Relaxed point defects in CaSc2O4 (Fd-3m)

Each is one defect in a periodic cell, named by the atoms that it adds and removes. Nearby atoms may have rearranged, and its site needn't be the most stable one. Unless it was free, the lattice is the bulk crystal's, which may come from another functional.

One interstitial He atom (Ca8HeO32Sc16), relaxed in r2SCAN with the lattice free:
57
Lattice="-9.0773 0.021 0.021 -0.021 9.0773 0.021 0.021 -0.021 -9.0777" pbc="T T T"
Sc -0.008 4.487 -9.059
Sc -2.28 2.235 -9.045
Sc -6.826 6.767 -9.038
Sc -4.574 9.039 -9.024
O -2.446 0.127 -8.88
O -4.403 2.085 -8.898
O -6.969 4.65 -8.899
O -8.956 6.638 -8.87
Ca -7.948 1.094 -7.913
Ca -3.413 5.629 -7.913
O -4.403 0.109 -6.923
O -2.427 2.085 -6.923
O -8.936 4.651 -6.914
O -6.969 6.618 -6.914
Sc -4.547 2.228 -6.779
Sc -6.814 4.495 -6.785
Sc -0.018 6.756 -6.778
Sc -2.301 9.039 -6.752
O -6.666 2.372 -6.635
O -4.69 4.348 -6.635
O -2.145 6.916 -6.623
O -0.178 8.883 -6.623
Ca -1.146 3.363 -5.644
Ca -5.703 7.905 -5.623
O -4.69 2.372 -4.659
O -6.648 4.329 -4.678
O -0.158 6.896 -4.668
O -2.145 8.884 -4.638
Sc -6.813 2.223 -4.512
Sc -4.541 4.495 -4.512
Sc -2.289 6.767 -4.5
Sc -0.029 9.027 -4.5
O -6.969 0.109 -4.356
O -8.937 2.093 -4.356
O -2.427 4.651 -4.356
O -4.412 6.619 -4.356
Ca -3.412 1.094 -3.378
Ca -7.905 5.587 -3.42
O -8.957 0.138 -2.369
O -6.97 2.094 -2.389
O -4.412 4.651 -2.389
O -2.457 6.638 -2.369
Sc -0.019 2.228 -2.25
Sc -2.288 4.508 -2.24
Sc -4.567 6.778 -2.229
He -0.03 6.768 -2.242
Sc -6.847 9.047 -2.219
O -2.146 2.385 -2.091
O -0.158 4.34 -2.111
O -6.679 6.917 -2.09
O -4.724 8.905 -2.07
Ca -5.702 3.384 -1.102
Ca -1.23 7.968 -1.038
O -0.178 2.384 -0.124
O -2.146 4.369 -0.123
O -4.723 6.937 -0.103
O -6.709 8.905 -0.102
